Relaxed structures: Cu2MoTe4

In Cu2MoTe4, a fraction x of the Cu atoms was replaced by Ag. Every composition used one cell of 14 atoms with 4 of these sites, and the atoms and the lattice relaxed.

Cu2MoTe4 (P-42m), relaxed in r2SCAN+rVV10 (VASP):
{"group": "P-42m", "cell": {"a": 5.743, "c": 5.989}, "sites": [["Cu", "2e", 0, 0.5, 0], ["Mo", "1a", 0, 0, 0], ["Te", "4n", 0.25, 0.25, 0.7383]]}

Cu2MoTe4 (P-42m), relaxed in rev-vdW-DF2 (Quantum ESPRESSO):
{"group": "P-42m", "cell": {"a": 5.737, "c": 5.947}, "sites": [["Cu", "2e", 0, 0.5, 0], ["Mo", "1a", 0, 0, 0], ["Te", "4n", 0.2504, 0.2504, 0.7305]]}

Cu3AgMo2Te8 (F222), relaxed in rev-vdW-DF2 (Quantum ESPRESSO):
{"group": "F222", "cell": {"a": 11.484, "b": 11.801, "c": 11.951}, "sites": [["Ag", "4c", 0.25, 0.25, 0.25], ["Cu", "4d", 0.25, 0.25, 0.75], ["Cu", "8g", 0, 0, 0.2525], ["Mo", "8i", 0.25, 0.0048, 0.75], ["Te", "16k", 0.1214, 0.1274, 0.8805], ["Te", "16k", 0.1272, 0.1113, 0.392]]}

CuAgMoTe4 (P222), relaxed in r2SCAN+rVV10 (VASP):
{"group": "P222", "cell": {"a": 5.771, "b": 5.995, "c": 6.076}, "sites": [["Ag", "1d", 0, 0, 0.5], ["Cu", "1b", 0.5, 0, 0], ["Mo", "1a", 0, 0, 0], ["Te", "4u", 0.2529, 0.2688, 0.2277]]}

CuAgMoTe4 (P222), relaxed in rev-vdW-DF2 (Quantum ESPRESSO):
{"group": "P222", "cell": {"a": 5.769, "b": 5.96, "c": 6.078}, "sites": [["Ag", "1d", 0, 0, 0.5], ["Cu", "1b", 0.5, 0, 0], ["Mo", "1a", 0, 0, 0], ["Te", "4u", 0.2527, 0.2764, 0.2277]]}

CuAg3Mo2Te8 (F222), relaxed in rev-vdW-DF2 (Quantum ESPRESSO):
{"group": "F222", "cell": {"a": 11.853, "b": 11.968, "c": 12.147}, "sites": [["Ag", "4b", 0, 0, 0.5], ["Ag", "8i", 0.25, 0.0012, 0.75], ["Cu", "4a", 0, 0, 0], ["Mo", "8e", 0.2445, 0, 0], ["Te", "16k", 0.1206, 0.1361, 0.8845], ["Te", "16k", 0.1387, 0.1447, 0.3873]]}

Ag2MoTe4 (P-42m), relaxed in r2SCAN+rVV10 (VASP) (doubtful: two programs disagree under rev-vdW-DF2):
{"group": "P-42m", "cell": {"a": 6.093, "c": 5.99}, "sites": [["Ag", "2e", 0, 0.5, 0], ["Mo", "1a", 0, 0, 0], ["Te", "4n", 0.23, 0.23, 0.7218]]}

Ag2MoTe4 (P-42m), relaxed in rev-vdW-DF2 (Quantum ESPRESSO) (doubtful: two programs disagree under rev-vdW-DF2):
{"group": "P-42m", "cell": {"a": 6.096, "c": 5.968}, "sites": [["Ag", "2e", 0, 0.5, 0], ["Mo", "1a", 0, 0, 0], ["Te", "4n", 0.2293, 0.2293, 0.7143]]}
